Relaxed structures from a DFT study of one Nb atom on free-standing graphene with a six-atom hole (one ring) whose 6 rim atoms each carry one H

They can include metastable forms and reference structures, such as a clean host or a free molecule. Learned potentials proposed many of the starting structures, and made any amorphous part.

A slab (C66H6Nb, net moment 3 μB), relaxed in r2SCAN+rVV10:
73
Lattice="14.7285 0 0 -7.3642 12.7552 0 0 0 14" pbc="T T F"
H 0 1.762 6.084
C 0 2.835 6.131
H 1.591 0.899 6.249
H 13.13 0.9 6.167
C -1.245 3.533 6.169
C 1.244 3.532 6.184
C 12.207 1.438 6.288
C 2.491 2.82 6.324
C 12.234 2.82 6.287
C -1.248 4.967 6.26
C 1.246 4.967 6.27
C -0.001 5.681 6.306
C 11.028 0.717 6.425
C 2.517 1.438 6.351
C 3.7 3.543 6.423
C 11.026 3.543 6.397
C 3.695 4.972 6.432
C 11.032 4.972 6.421
C -2.482 5.681 6.386
C 2.48 5.681 6.393
C -0.001 7.107 6.419
C 3.697 0.718 6.481
C 6.145 0.706 6.549
C 8.582 0.706 6.53
C 4.919 1.418 6.518
C 7.363 1.413 6.545
C 9.807 1.417 6.483
C 4.915 2.836 6.494
C 7.363 2.84 6.538
C 9.811 2.836 6.469
C 6.144 3.548 6.527
C 8.582 3.548 6.516
C 6.142 4.962 6.529
C 8.584 4.962 6.524
C 4.914 5.676 6.501
C 7.363 5.669 6.547
C 9.813 5.676 6.497
C -2.467 7.087 6.453
C 2.465 7.087 6.451
C 4.91 7.087 6.529
C 9.817 7.087 6.535
C -3.685 7.792 6.521
C -1.225 7.801 6.458
C 1.223 7.801 6.455
C 3.683 7.793 6.511
C -1.223 9.21 6.509
C 1.221 9.21 6.5
C 3.676 9.213 6.535
C -2.454 9.92 6.543
C -0.001 9.918 6.515
C 2.452 9.921 6.521
C -2.447 11.333 6.548
C -0.001 11.339 6.534
C 2.444 11.332 6.515
C 4.856 11.315 6.543
C -3.674 12.033 6.547
C -1.221 12.046 6.544
C 1.218 12.046 6.525
C 3.671 12.033 6.493
C 7.363 7.091 6.571
C 6.138 7.795 6.573
C 8.588 7.795 6.581
C -3.678 9.213 6.559
C 6.146 9.208 6.601
C 8.58 9.207 6.618
C -4.896 9.928 6.604
C 4.894 9.929 6.569
C 7.363 9.87 6.638
C -4.857 11.315 6.602
H -5.786 11.857 6.642
H 5.785 11.858 6.564
H 7.363 10.946 6.668
Nb -0.008 4.1 7.916

A slab (C66H6Nb, net moment 1 μB), relaxed in r2SCAN+rVV10:
73
Lattice="14.7285 0 0 -7.3642 12.7552 0 0 0 14" pbc="T T F"
H 13.052 0.897 5.824
H 0.074 1.908 5.818
C 12.27 2.852 6.341
C -1.228 3.563 6.339
C 12.287 1.414 6.397
C 0.009 2.827 6.394
C 11.041 0.707 6.547
C 1.245 3.553 6.543
C 11.035 3.558 6.501
C -1.222 4.984 6.499
C 9.833 1.407 6.607
C 2.48 2.847 6.617
C 9.828 2.844 6.582
C 8.603 3.548 6.646
C 1.243 4.951 6.604
C 11.046 4.971 6.552
C -2.451 5.682 6.551
C 0.001 5.672 6.579
C 9.826 5.675 6.635
C -2.45 7.091 6.635
C 0.004 7.086 6.644
C 3.672 12.038 6.62
C 3.686 0.73 6.716
C 6.15 0.714 6.712
C 8.598 0.704 6.671
H 1.566 0.93 6.678
C 4.925 1.427 6.707
C 7.373 1.416 6.692
C 2.51 1.45 6.665
C 4.925 2.841 6.694
C 7.375 2.84 6.684
C 6.157 3.548 6.697
C 3.704 3.556 6.665
C 3.698 4.971 6.679
C 6.153 4.967 6.702
C 8.6 4.964 6.66
C 2.469 5.668 6.669
C 4.924 5.678 6.704
C 7.374 5.67 6.7
C 2.465 7.085 6.691
C 4.919 7.087 6.719
C 7.373 7.09 6.728
C 9.829 7.09 6.689
C -3.676 7.795 6.689
C -1.221 7.796 6.659
C 1.231 7.795 6.683
C 3.685 7.793 6.712
C 6.146 7.794 6.739
C 8.6 7.794 6.737
C -3.672 9.212 6.737
C -1.22 9.211 6.7
C 1.226 9.205 6.697
C 3.679 9.212 6.708
C -2.448 9.922 6.727
C 0 9.917 6.701
C 2.455 9.918 6.694
C 4.902 9.936 6.719
C -2.444 11.336 6.738
C -0.002 11.338 6.704
C 2.445 11.333 6.666
C 4.866 11.316 6.671
H 5.789 11.873 6.686
C -1.219 12.046 6.719
C 1.224 12.046 6.68
C 6.156 9.21 6.76
C 8.591 9.207 6.783
C -4.891 9.926 6.782
C 7.369 9.87 6.799
H 7.367 10.946 6.832
C -4.853 11.316 6.799
H -5.784 11.856 6.832
C -3.676 12.036 6.758
Nb -1.264 2.212 8.182

A slab (C66H6Nb, net moment 1 μB), relaxed in r2SCAN+rVV10:
73
Lattice="14.7285 0 0 -7.3642 12.7552 0 0 0 14" pbc="T T F"
H 7.451 10.879 5.835
H 5.699 11.886 5.814
C 4.915 9.935 6.342
C 6.147 9.225 6.351
C 7.382 9.962 6.413
C 4.934 11.374 6.391
C 6.151 7.804 6.512
C 3.681 9.23 6.501
C 3.687 12.082 6.537
C 11.047 0.75 6.606
C 12.241 1.474 6.646
C 4.924 5.697 6.642
C 2.47 7.114 6.636
C 4.923 7.107 6.559
C 7.375 7.116 6.594
C 3.692 7.818 6.555
C 8.615 7.838 6.624
C 1.248 9.242 6.647
C 8.618 9.236 6.57
C -4.876 9.943 6.648
C 2.473 9.946 6.58
C 2.478 11.381 6.602
C 6.155 0.743 6.732
C 8.599 0.743 6.68
H 13.164 0.917 6.653
C 7.372 1.451 6.711
C 9.819 1.456 6.658
C 4.926 2.867 6.738
C 7.375 2.871 6.707
C 9.829 2.871 6.688
C 12.277 2.854 6.697
C -1.199 3.58 6.738
C 3.702 3.578 6.742
C 6.154 3.578 6.708
C 8.601 3.584 6.699
C 11.053 3.577 6.697
C -1.208 4.996 6.728
C 1.245 4.996 6.731
C 3.698 4.993 6.693
C 6.153 4.992 6.667
C 8.605 4.993 6.689
C 11.059 4.995 6.709
C -2.436 5.703 6.716
C 0.018 5.701 6.722
C 2.474 5.7 6.69
C 7.378 5.703 6.655
C 9.838 5.704 6.697
C -2.431 7.111 6.711
C 0.02 7.12 6.7
C 9.843 7.121 6.684
C -3.658 7.82 6.695
C -1.203 7.824 6.708
C 1.245 7.826 6.66
C -3.651 9.233 6.688
C -1.198 9.241 6.708
C -2.43 9.949 6.713
C 0.02 9.95 6.691
C -4.847 11.339 6.702
C -2.43 11.362 6.729
C 0.019 11.373 6.699
H -5.791 11.859 6.722
C -3.669 12.06 6.745
C -1.206 12.076 6.726
C 1.243 12.085 6.671
C 3.698 0.753 6.779
H 1.589 0.935 6.848
C 2.52 1.475 6.811
C 4.929 1.453 6.753
H 0.013 1.844 6.795
C 0.015 2.92 6.774
C 2.483 2.863 6.783
C 1.236 3.583 6.772
Nb 6.096 10.589 8.186

A slab (C66H6Nb, net moment 1 μB), relaxed in r2SCAN+rVV10:
73
Lattice="14.7285 0 0 -7.3642 12.7552 0 0 0 14" pbc="T T F"
H 7.446 10.851 5.815
H 5.693 11.866 5.826
C 6.145 9.199 6.346
C 4.914 9.91 6.35
C 7.382 9.935 6.395
C 4.933 11.349 6.406
C 6.151 7.778 6.511
C 3.681 9.205 6.516
C 8.618 9.21 6.549
C 11.047 0.725 6.645
C 4.923 7.082 6.57
C 7.375 7.09 6.592
C 3.691 7.793 6.572
C 8.615 7.813 6.614
C -4.876 9.918 6.627
C 2.473 9.921 6.599
C 2.478 11.356 6.625
C 3.687 12.057 6.564
C 6.155 0.717 6.743
C 8.599 0.718 6.704
H 13.164 0.89 6.71
C 7.372 1.426 6.73
C 9.82 1.43 6.692
C 12.241 1.448 6.698
C 7.375 2.846 6.727
C 9.83 2.845 6.721
C 6.154 3.552 6.726
C 8.601 3.558 6.722
C 11.054 3.552 6.738
C 3.698 4.968 6.72
C 6.153 4.967 6.681
C 8.605 4.968 6.705
C 11.059 4.97 6.74
C -2.436 5.678 6.748
C 2.474 5.675 6.721
C 4.923 5.672 6.658
C 7.377 5.678 6.663
C 9.838 5.679 6.712
C -2.431 7.086 6.728
C 0.019 7.094 6.729
C 2.47 7.088 6.661
C 9.843 7.095 6.686
C -3.658 7.794 6.697
C -1.203 7.798 6.726
C 1.245 7.801 6.685
C -3.651 9.208 6.68
C -1.199 9.216 6.718
C 1.248 9.216 6.667
C -2.431 9.924 6.712
C 0.02 9.925 6.705
C -4.847 11.314 6.675
C -2.431 11.337 6.727
C 0.019 11.348 6.714
H -5.791 11.835 6.681
C -3.67 12.035 6.735
C -1.206 12.051 6.735
C 1.243 12.06 6.693
C 3.698 0.727 6.785
C 2.52 1.449 6.834
C 4.929 1.427 6.765
C 2.483 2.838 6.821
C 4.926 2.842 6.757
C 12.277 2.828 6.753
C 0.015 2.896 6.847
C -1.199 3.555 6.799
C 1.236 3.558 6.825
C 3.702 3.552 6.77
C -1.208 4.971 6.773
C 1.245 4.971 6.774
C 0.018 5.676 6.762
H 1.589 0.909 6.871
H 0.013 1.82 6.888
Nb 6.117 10.557 8.185

A slab (C66H6Nb, net moment 5 μB), relaxed in r2SCAN+rVV10:
73
Lattice="14.7285 0 0 -7.3642 12.7552 0 0 0 14" pbc="T T F"
H 7.357 12.572 6.178
H 5.652 11.73 6.622
H -5.711 11.8 6.86
H 13.14 0.896 7.139
H 0.005 1.805 7.217
C 12.212 1.431 7.301
C 4.891 11.289 7.329
C 11.035 0.698 7.38
C 12.255 2.814 7.365
C -0.002 2.876 7.358
C -1.222 3.536 7.39
C 1.214 3.535 7.444
C 11.035 3.526 7.438
C 7.36 7.054 7.419
C 6.132 7.757 7.409
C 8.585 7.765 7.413
C 6.14 9.165 7.379
C 8.574 9.176 7.393
C -4.91 9.89 7.445
C 4.897 9.878 7.404
C 7.354 9.887 7.406
C -4.884 11.29 7.393
C 3.684 12.015 7.414
C 3.684 0.7 7.506
C 8.584 0.686 7.537
H 1.569 0.887 7.491
C 2.506 1.43 7.493
C 4.913 1.399 7.528
C 7.361 1.393 7.544
C 9.808 1.398 7.467
C 2.465 2.813 7.47
C 4.908 2.813 7.509
C 7.361 2.813 7.51
C 9.813 2.813 7.462
C 3.686 3.525 7.49
C 6.138 3.522 7.504
C 8.583 3.522 7.485
C -1.231 4.948 7.48
C 1.222 4.948 7.507
C 3.68 4.942 7.501
C 6.135 4.933 7.477
C 8.585 4.934 7.468
C 11.04 4.944 7.475
C 4.904 5.643 7.484
C 7.36 5.639 7.457
C 9.816 5.647 7.472
C -2.462 5.653 7.503
C -0.004 5.652 7.524
C 2.453 5.651 7.528
C 4.901 7.054 7.469
C 9.817 7.059 7.468
C -3.688 7.767 7.529
C 3.678 7.762 7.526
C -3.686 9.186 7.546
C 3.676 9.182 7.519
C 2.458 11.317 7.541
C -3.692 12.014 7.514
C 6.139 0.686 7.566
C -2.461 7.064 7.55
C -0.004 7.072 7.577
C 2.452 7.062 7.558
C -1.23 7.777 7.588
C 1.222 7.776 7.59
C -1.229 9.191 7.615
C 1.223 9.192 7.605
C -2.463 9.899 7.597
C -0.004 9.898 7.624
C 2.454 9.898 7.565
C -2.462 11.315 7.601
C -0.002 11.32 7.618
C -1.229 12.027 7.611
C 1.224 12.027 7.577
Nb 7.208 11.912 7.822

A slab (C66H6Nb, net moment 3 μB), relaxed in r2SCAN+rVV10:
73
Lattice="14.7285 0 0 -7.3642 12.7552 0 0 0 14" pbc="T T F"
H 14.056 0.054 5.816
H 7.73 11.472 5.964
H 1.562 0.881 7.404
Nb 6.929 12.05 7.371
C 2.489 1.423 7.538
C -2.483 7.067 7.548
C -3.71 7.772 7.542
C -1.25 7.776 7.542
C -3.708 9.192 7.545
C -1.248 9.189 7.534
C 1.203 9.187 7.548
C -2.481 9.899 7.54
C -0.021 9.895 7.539
C 7.315 9.911 7.523
C -2.474 11.313 7.549
C -0.013 11.316 7.548
C -1.24 12.024 7.549
C 3.668 0.697 7.604
C 6.126 0.682 7.584
C 8.575 0.68 7.577
C 4.899 1.396 7.608
C 7.351 1.388 7.58
C 9.802 1.391 7.609
C 2.446 2.806 7.59
C 4.893 2.809 7.603
C 7.349 2.81 7.588
C 9.802 2.808 7.609
C 1.197 3.53 7.618
C 3.668 3.519 7.61
C 6.124 3.519 7.594
C 8.571 3.519 7.59
C 11.021 3.524 7.623
C -1.251 4.948 7.618
C 1.204 4.945 7.595
C 3.663 4.938 7.602
C 6.121 4.931 7.593
C 8.569 4.933 7.584
C 11.022 4.945 7.587
C -0.023 5.65 7.587
C 2.436 5.647 7.585
C 4.886 5.641 7.597
C 7.345 5.638 7.585
C -2.482 5.654 7.584
C 9.796 5.652 7.577
C -0.024 7.071 7.555
C 2.434 7.059 7.57
C 4.884 7.053 7.588
C 7.342 7.057 7.582
C 9.79 7.068 7.571
C 1.202 7.773 7.553
C 3.658 7.76 7.576
C 6.116 7.759 7.582
C 8.556 7.779 7.585
C 3.655 9.18 7.571
C 6.121 9.167 7.555
C 8.533 9.203 7.586
C -4.937 9.9 7.622
C 2.435 9.894 7.566
C 4.874 9.885 7.554
C 2.452 11.308 7.592
C 4.92 11.291 7.561
C -3.703 12.014 7.623
C 1.217 12.02 7.575
C 3.698 11.999 7.63
C 11.029 0.685 7.69
C 12.243 2.812 7.722
C -0.021 2.877 7.689
C -1.24 3.535 7.694
C -4.884 11.282 7.743
C 12.194 1.427 7.827
H -0.015 1.797 7.76
H -5.76 11.812 8.145
H 13.096 0.922 8.184

A slab (C66H6Nb, net moment 3 μB), relaxed in r2SCAN+rVV10:
73
Lattice="14.7285 0 0 -7.3642 12.7552 0 0 0 14" pbc="T T F"
H 7.237 10.868 5.828
C 3.662 0.704 6.312
C 6.118 0.692 6.301
C 8.561 0.693 6.302
C 11.009 0.704 6.342
H 13.121 0.847 6.275
H 1.547 0.888 6.331
C 2.48 1.424 6.322
C 4.892 1.403 6.314
C 7.336 1.402 6.307
C 9.781 1.408 6.316
C 12.204 1.42 6.327
C 2.445 2.811 6.336
C 4.889 2.818 6.335
C 7.339 2.822 6.326
C 9.792 2.821 6.32
C 12.243 2.804 6.33
C -0.022 2.866 6.343
C -1.236 3.529 6.324
C 1.196 3.53 6.336
C 3.665 3.526 6.345
C 6.117 3.529 6.344
C 8.563 3.534 6.327
C 11.019 3.526 6.329
C -1.246 4.945 6.311
C 1.206 4.944 6.33
C 8.568 4.943 6.342
C 11.024 4.944 6.321
C -0.021 5.65 6.315
C -2.475 5.652 6.307
C 9.801 5.652 6.329
C -2.469 7.061 6.295
C -0.019 7.069 6.31
C 9.806 7.067 6.321
C -3.696 7.769 6.295
C -1.242 7.774 6.293
C 1.205 7.775 6.333
C 8.576 7.784 6.349
C -3.686 9.184 6.282
C -1.238 9.19 6.284
C 1.207 9.192 6.33
C 8.592 9.183 6.337
C -4.909 9.896 6.299
C -2.468 9.899 6.279
C -0.02 9.9 6.295
C -4.881 11.291 6.309
C -2.468 11.314 6.288
C -0.02 11.322 6.287
C 2.435 11.325 6.331
H -5.818 11.828 6.323
C -3.703 12.014 6.301
C -1.244 12.028 6.288
C 1.202 12.034 6.294
H -0.024 1.791 6.388
C 3.66 4.942 6.364
C 6.116 4.942 6.374
C 2.434 5.65 6.351
C 4.885 5.646 6.389
C 7.341 5.654 6.372
C 2.43 7.062 6.36
C 4.881 7.058 6.424
C 7.339 7.066 6.395
C 3.654 7.768 6.405
C 6.109 7.76 6.444
C 3.643 9.181 6.424
C 6.096 9.174 6.437
C 2.431 9.897 6.368
C 7.351 9.892 6.439
C 3.647 12.035 6.387
C 4.873 9.894 6.461
C 4.86 11.327 6.575
Nb 6.523 11.363 7.654
H 0.011 0.12 8.172

A slab (C66H6Nb, net moment 1 μB), relaxed in r2SCAN+rVV10:
73
Lattice="14.7285 0 0 -7.3642 12.7552 0 0 0 14" pbc="T T F"
Nb 7.528 11.912 6.179
C 8.586 0.686 6.433
C -2.456 7.062 6.441
C 0 7.072 6.419
C 2.458 7.064 6.445
C -1.226 7.776 6.409
C 1.226 7.777 6.408
C -1.227 9.192 6.395
C 1.226 9.191 6.383
C -2.458 9.899 6.435
C 0 9.899 6.375
C 2.458 9.899 6.402
C -0.002 11.32 6.381
C 2.458 11.315 6.4
C -1.228 12.027 6.422
C 1.225 12.027 6.389
C 6.141 0.686 6.461
C 11.041 0.7 6.498
H 13.156 0.887 6.527
C 4.917 1.399 6.528
C 7.364 1.393 6.454
C 9.812 1.399 6.471
C 12.22 1.43 6.515
C 4.912 2.813 6.532
C 7.364 2.814 6.487
C 9.817 2.812 6.489
C 12.261 2.813 6.53
C 6.141 3.522 6.51
C 8.587 3.522 6.493
C 11.039 3.524 6.508
C -1.225 4.947 6.489
C 1.228 4.948 6.512
C 3.685 4.944 6.518
C 6.14 4.934 6.528
C 8.59 4.933 6.52
C 11.045 4.942 6.497
C 4.909 5.647 6.523
C 7.364 5.639 6.54
C 9.821 5.643 6.514
C -2.457 5.651 6.469
C 0.001 5.652 6.47
C 2.458 5.653 6.49
C 4.909 7.059 6.528
C 9.824 7.054 6.529
C -3.682 7.763 6.474
C 3.684 7.767 6.467
C -3.68 9.182 6.481
C 3.682 9.186 6.452
C -2.462 11.317 6.457
C 3.688 12.014 6.489
C 3.69 0.698 6.611
C 2.47 2.815 6.623
C 0 2.877 6.631
C -1.217 3.535 6.551
C 1.218 3.536 6.599
C 3.69 3.527 6.554
C 7.365 7.054 6.579
C 6.14 7.765 6.585
C 8.593 7.757 6.589
C 6.151 9.176 6.605
C 8.585 9.165 6.62
C -4.901 9.878 6.594
C 4.906 9.89 6.553
C 7.37 9.887 6.593
C 4.878 11.289 6.609
C -3.688 12.015 6.581
C 2.513 1.432 6.684
C -4.897 11.291 6.665
H 1.584 0.898 6.843
H -0.007 1.805 6.767
H 5.71 11.799 7.134
H -5.653 11.731 7.381
H 7.37 12.575 7.821

A slab (C66H6Nb, net moment 5 μB), relaxed in r2SCAN+rVV10:
73
Lattice="14.7285 0 0 -7.3642 12.7552 0 0 0 14" pbc="T T F"
H -5.655 11.831 5.738
C -4.875 11.29 6.311
C -4.918 9.894 6.449
C 8.564 9.181 6.525
C -3.692 12.017 6.507
C 3.681 0.7 6.592
C 4.913 1.399 6.62
C 8.581 7.768 6.609
C -3.693 9.193 6.597
C -2.465 9.901 6.631
C 7.35 9.892 6.641
C -2.464 11.316 6.621
Nb 7.166 11.973 6.582
C 6.139 0.687 6.651
C 2.504 1.421 6.73
C 7.361 1.393 6.708
C 4.906 2.812 6.664
C 7.361 2.813 6.705
C 3.681 3.522 6.7
C 6.137 3.521 6.682
C 8.584 3.522 6.743
C 3.678 4.94 6.718
C 6.134 4.933 6.693
C 8.585 4.934 6.708
C 4.902 5.643 6.708
C 7.36 5.639 6.686
C 9.814 5.648 6.716
C 2.451 5.651 6.747
C -2.466 7.069 6.733
C 2.451 7.063 6.742
C 4.901 7.054 6.735
C 7.359 7.056 6.671
C 9.813 7.061 6.652
C -3.692 7.773 6.666
C -1.233 7.779 6.73
C 3.677 7.764 6.745
C 6.132 7.758 6.731
C -1.232 9.193 6.693
C -0.006 9.9 6.725
C -0.004 11.321 6.722
C -1.231 12.027 6.673
C 8.584 0.686 6.784
C 2.462 2.808 6.765
C 9.813 2.813 6.831
C 1.221 4.947 6.802
C 11.037 4.946 6.794
C -2.465 5.657 6.799
C -0.006 5.653 6.809
C -0.006 7.074 6.76
C 1.22 7.777 6.75
C 1.221 9.193 6.755
C 3.677 9.184 6.8
C 6.145 9.168 6.785
C 2.453 9.899 6.799
C 2.458 11.317 6.835
C 1.223 12.027 6.776
H 1.588 0.862 6.882
C 9.807 1.398 6.873
C 1.214 3.532 6.857
C 11.033 3.528 6.872
C -1.234 4.951 6.856
C 4.902 9.877 6.904
C 11.032 0.698 7.012
C 12.253 2.818 6.994
C -0.003 2.878 6.968
C -1.223 3.538 6.958
C 3.683 12.013 6.988
C 12.208 1.436 7.099
H 0.009 1.804 7.083
C 4.894 11.283 7.074
H 13.132 0.912 7.327
H 5.633 11.704 7.819
H 7.47 12.46 8.262

A slab (C66H6Nb, net moment 3 μB), relaxed in r2SCAN+rVV10:
73
Lattice="14.7285 0 0 -7.3642 12.7552 0 0 0 14" pbc="T T F"
H 7.036 12.182 5.953
H 1.546 0.869 6.301
C 2.478 1.407 6.338
H -0.022 1.775 6.282
C -0.022 2.85 6.323
C 1.195 3.516 6.347
C 3.659 0.685 6.409
H 13.118 0.836 6.385
C 4.888 1.385 6.444
C 2.446 2.794 6.352
C 4.887 2.8 6.443
C -1.238 3.513 6.392
C 3.665 3.51 6.414
C -1.246 4.927 6.434
C 1.206 4.93 6.41
C -0.02 5.633 6.437
H -5.836 11.781 6.417
C 6.114 0.674 6.482
C 8.556 0.675 6.521
C 7.334 1.383 6.499
C 9.779 1.391 6.524
C 12.198 1.402 6.48
C 7.338 2.804 6.496
C 9.791 2.803 6.503
C 12.241 2.787 6.45
C 6.116 3.512 6.482
C 8.562 3.514 6.503
C 11.018 3.507 6.486
C 3.662 4.929 6.457
C 6.115 4.925 6.513
C 8.567 4.925 6.517
C 11.025 4.925 6.488
C -2.475 5.633 6.476
C 2.436 5.636 6.455
C 4.885 5.634 6.513
C 7.341 5.633 6.542
C 9.802 5.631 6.513
C -2.471 7.044 6.5
C 2.435 7.048 6.51
C 9.807 7.042 6.535
C -0.018 7.053 6.479
C -3.695 7.749 6.53
C -1.242 7.758 6.497
C 1.205 7.759 6.509
C -3.687 9.165 6.539
C -1.239 9.173 6.509
C 1.206 9.175 6.538
C -2.47 9.882 6.515
C -0.021 9.883 6.517
C -4.886 11.266 6.506
C -2.474 11.296 6.501
C -0.026 11.305 6.513
C -3.708 11.995 6.472
C -1.249 12.011 6.495
C 1.194 12.015 6.527
C 11.006 0.689 6.551
C 4.883 7.046 6.58
C 7.343 7.048 6.598
C 3.658 7.753 6.578
C 6.113 7.751 6.646
C 8.578 7.752 6.585
C 3.654 9.17 6.64
C 8.584 9.158 6.647
C -4.907 9.877 6.572
C 2.431 9.884 6.59
C 2.423 11.306 6.573
C 3.638 12.014 6.629
C 6.124 9.163 6.739
C 4.871 9.886 6.734
C 7.374 9.849 6.816
C 4.84 11.312 6.803
Nb 6.686 11.591 7.554
H 0.181 0.329 8.047

A slab (C66H6Nb, net moment 1 μB), relaxed in r2SCAN+rVV10:
73
Lattice="14.7285 0 0 -7.3642 12.7552 0 0 0 14" pbc="T T F"
Nb 7.194 11.907 6.181
C 6.137 0.681 6.42
C 7.359 1.387 6.448
C -2.463 7.059 6.435
C -0.006 7.066 6.408
C 2.45 7.056 6.435
C -1.232 7.771 6.398
C 1.22 7.77 6.403
C -3.688 9.181 6.439
C -1.231 9.186 6.372
C 1.221 9.186 6.394
C -2.465 9.894 6.387
C -0.005 9.893 6.369
C 2.452 9.893 6.443
C -2.464 11.31 6.381
C -0.004 11.315 6.376
C -1.231 12.021 6.376
C 1.222 12.021 6.425
C 3.682 0.695 6.464
C 8.582 0.68 6.462
H 1.567 0.881 6.461
C 2.503 1.425 6.468
C 4.911 1.393 6.45
C 9.806 1.393 6.534
C 2.462 2.807 6.496
C 4.906 2.807 6.471
C 7.359 2.808 6.481
C 9.811 2.807 6.533
C 1.212 3.529 6.522
C 3.684 3.519 6.487
C 6.136 3.516 6.484
C 8.581 3.516 6.508
C -1.233 4.942 6.5
C 1.22 4.942 6.469
C 3.678 4.936 6.484
C 6.134 4.927 6.515
C 8.584 4.928 6.525
C 11.038 4.939 6.512
C -2.464 5.647 6.481
C -0.006 5.646 6.455
C 2.451 5.645 6.456
C 4.902 5.637 6.509
C 7.358 5.633 6.538
C 9.814 5.641 6.518
C 4.899 7.048 6.531
C 9.815 7.054 6.522
C -3.69 7.762 6.457
C 3.676 7.757 6.476
C 3.674 9.176 6.491
C -4.912 9.885 6.541
C 2.456 11.311 6.468
C -3.694 12.009 6.462
C 11.033 0.692 6.627
C 12.254 2.809 6.625
C -0.004 2.87 6.608
C -1.224 3.53 6.588
C 11.033 3.521 6.552
C 7.358 7.048 6.58
C 6.13 7.751 6.594
C 8.583 7.76 6.582
C 6.138 9.159 6.629
C 8.572 9.171 6.602
C 4.894 9.872 6.609
C 7.352 9.882 6.596
C -4.885 11.285 6.586
C 3.681 12.009 6.6
C 12.21 1.426 6.702
H 0.004 1.798 6.741
C 4.888 11.283 6.689
H 13.138 0.893 6.877
H -5.712 11.8 7.115
H 5.649 11.722 7.397
H 7.368 12.573 7.819

A slab (C66H6Nb, net moment 3 μB), relaxed in r2SCAN+rVV10:
73
Lattice="14.7285 0 0 -7.3642 12.7552 0 0 0 14" pbc="T T F"
H 7.022 12.198 5.949
H 1.545 0.87 6.272
C 2.476 1.407 6.314
H -5.838 11.778 6.335
C 3.658 0.686 6.369
C 4.887 1.385 6.415
H -0.022 1.773 6.358
C -0.023 2.849 6.376
C 2.444 2.794 6.351
C 4.886 2.8 6.424
C -1.238 3.512 6.441
C 1.194 3.515 6.371
C 3.663 3.51 6.405
C 1.205 4.929 6.422
C 3.661 4.928 6.449
C -0.021 5.633 6.449
C -4.887 11.266 6.432
C -3.709 11.995 6.414
C 6.113 0.673 6.458
C 8.555 0.675 6.531
H 13.118 0.839 6.452
C 7.333 1.383 6.493
C 12.196 1.403 6.54
C 7.337 2.804 6.489
C 9.79 2.803 6.527
C 12.24 2.788 6.504
C 6.115 3.512 6.466
C 8.561 3.514 6.506
C 11.017 3.507 6.518
C -1.247 4.926 6.458
C 6.114 4.924 6.492
C 8.566 4.924 6.504
C 11.024 4.924 6.498
C -2.476 5.633 6.483
C 2.435 5.636 6.453
C 4.884 5.633 6.495
C 7.34 5.633 6.516
C 9.801 5.63 6.499
C -2.472 7.043 6.483
C 2.434 7.048 6.504
C 9.806 7.042 6.498
C -0.019 7.053 6.476
C -3.696 7.748 6.491
C -1.243 7.758 6.479
C 1.205 7.759 6.503
C 8.576 7.752 6.535
C -3.688 9.165 6.484
C -1.24 9.173 6.479
C 1.205 9.175 6.53
C -4.908 9.877 6.503
C -2.471 9.881 6.468
C -0.021 9.883 6.499
C -2.475 11.296 6.453
C -0.027 11.305 6.498
C -1.25 12.011 6.466
C 1.193 12.015 6.532
C 11.004 0.689 6.595
C 9.778 1.391 6.553
C 4.882 7.045 6.558
C 7.342 7.048 6.559
C 3.657 7.753 6.565
C 6.112 7.751 6.612
C 3.653 9.17 6.634
C 8.583 9.159 6.583
C 2.43 9.883 6.591
C 2.422 11.305 6.586
C 6.124 9.163 6.706
C 4.871 9.886 6.725
C 3.636 12.013 6.658
C 7.375 9.848 6.764
C 4.84 11.31 6.817
Nb 6.698 11.575 7.544
H 0.204 0.302 8.051

A slab (C66H6Nb, net moment 3 μB), relaxed in r2SCAN+rVV10:
73
Lattice="14.7285 0 0 -7.3642 12.7552 0 0 0 14" pbc="T T F"
H 1.569 0.9 5.515
C 2.501 1.438 5.521
H -0.001 1.807 5.511
C 2.467 2.823 5.533
C -0.001 2.882 5.528
C 1.216 3.545 5.538
H -5.819 11.811 5.546
C 3.682 0.714 5.563
C 6.139 0.7 5.63
H 13.143 0.863 5.57
C 4.912 1.412 5.592
C 12.224 1.43 5.647
C 4.91 2.827 5.597
C 12.263 2.816 5.63
C -1.218 3.543 5.581
C 3.686 3.537 5.576
C 6.139 3.537 5.636
C -1.228 4.957 5.612
C 1.225 4.958 5.587
C 3.682 4.954 5.618
C -2.458 5.664 5.646
C -0.002 5.662 5.613
C 2.454 5.663 5.623
C -0.001 7.082 5.648
C -4.869 11.298 5.627
C -2.454 11.326 5.647
C -3.688 12.025 5.611
C -1.226 12.038 5.646
C 8.584 0.7 5.683
C 11.036 0.711 5.72
C 7.36 1.408 5.654
C 9.807 1.414 5.694
C 7.362 2.83 5.652
C 9.815 2.827 5.673
C 8.585 3.539 5.666
C 11.04 3.535 5.662
C 6.137 4.95 5.667
C 8.588 4.951 5.676
C 11.043 4.955 5.659
C 4.904 5.658 5.669
C 7.362 5.659 5.696
C 9.819 5.662 5.675
C -2.456 7.075 5.663
C 2.452 7.073 5.676
C 4.901 7.068 5.736
C 7.36 7.075 5.747
C 9.82 7.077 5.687
C -3.681 7.781 5.684
C -1.226 7.788 5.66
C 1.223 7.787 5.676
C 3.675 7.775 5.739
C 8.588 7.789 5.729
C -3.675 9.198 5.686
C -1.223 9.202 5.666
C 1.224 9.202 5.702
C -4.898 9.911 5.706
C -2.454 9.911 5.664
C -0.001 9.91 5.677
C -0.001 11.332 5.67
C 2.456 11.33 5.734
C 1.223 12.04 5.687
C 6.129 7.771 5.795
C 3.67 9.191 5.8
C 8.586 9.201 5.785
C 2.452 9.908 5.753
C 3.679 12.034 5.794
C 6.136 9.182 5.873
C 4.889 9.902 5.875
C 7.368 9.891 5.958
C 4.886 11.323 5.962
Nb 6.629 11.473 6.995
H 0.161 0.27 7.207
H 6.155 10.652 8.489
